Computed properties of Tl4CdHgSi2S8 (P-42m)

Tl4CdHgSi2S8 was derived from Tl2HgSiTe4 (I-42m; itself a constructed crystal) by replacing 50% of the Hg by Cd in an ordered pattern, then replacing Te by S.

How was it computed?
We optimised the atoms and lattice with plane-wave r2SCAN in VASP, keeping the symmetry. We then ran G0W0@r2SCAN (VASP) on the result.

Computing times, on virtual CPUs of a shared Intel Xeon server
Method | k-points | One run
r2SCAN (VASP) | 4×3×3 | 4.7 min on 2 CPUs
MVS (VASP) | 4×3×3 | 7.2 min on 1 CPU
SOGGA11-X (VASP) | 2×2×2 | 4.3 min on 12 CPUs
HSE06 (VASP) | 3×2×2 | 4.2 min on 16 CPUs
G0W0@r2SCAN (VASP) | 2×2×2 | 21 min on 16 CPUs
evGW0@r2SCAN (VASP) | 2×1×1 | 11 min on 16 CPUs
One run is the wall time to compute the 16-atom cell from scratch, at fixed geometry with those k-points, plus any analysis of its bands, orbitals and charges, which differs between methods. Semilocal runs correct the energies, forces and stresses of HSE06 (VASP) for a coarse k-mesh, and a single run's time leaves them out.

A machine-learned potential finds that this structure, once disturbed, distorts and gains at least 13 meV per atom. The G0W0@r2SCAN k-mesh misses a band edge, which was reached by a step of 0.14 eV along the r2SCAN bands. Spin-orbit coupling is left out of the properties listed below, though the crystal holds Hg and Tl. The formation energy's elemental references include the S8 molecule. Optical values are for the mean permittivity over polarisations, from direct transitions, broadened by 0.1 eV or more, and lack excitons, local fields and phonons. They have a k-mesh of their own (6×4×4), which can leave them a few per cent off. For G0W0@r2SCAN they come from the transitions of r2SCAN, all moved by the difference between the direct gaps, which can jump by a few tenths of an eV where that gap changes its k-point or its bands. The onset of absorption is not the band gap. In tests on known crystals, it was typically 23% too low in PBEsol and 8% too low in r2SCAN.

Where are the atoms?
The crystal is tetragonal, P-42m (No. 111), with a = 7.811 Å, c = 6.531 Å. Its sites are Si 1c (0, 0, 1/2), 1d (1/2, 1/2, 0); S 4n (0.154, 0.154, 0.701), 4n (0.345, 0.345, 0.199); Cd 1a (0, 0, 0); Hg 1b (1/2, 1/2, 1/2); Tl 2e (0, 1/2, 0), 2f (0, 1/2, 1/2).

What does the calculation predict?
Property | r2SCAN | G0W0@r2SCAN
Band gap (eV) | 1.45 | 2.05
Formation energy (eV/atom) | −0.631 | n/a
Volume per atom (Å³) | 24.90 | n/a
Onset of strong absorption (10 per μm), in eV | 2.48 | 2.97

In r2SCAN the gap is nearly direct; the valence edge is mainly S p and Tl s; the conduction edge is mainly Tl p. The self-consistent evGW0@r2SCAN in the program VASP gives a band gap of 2.17 eV. SOGGA11-X typically makes a semiconductor's gap 1.6 eV too wide. The hybrid SOGGA11-X in the program VASP disagrees on the band gap, giving 3.32 eV.

What is known of its stability?
At 0 K, PBEsol in the program VASP finds a vibration that is very soft or unstable.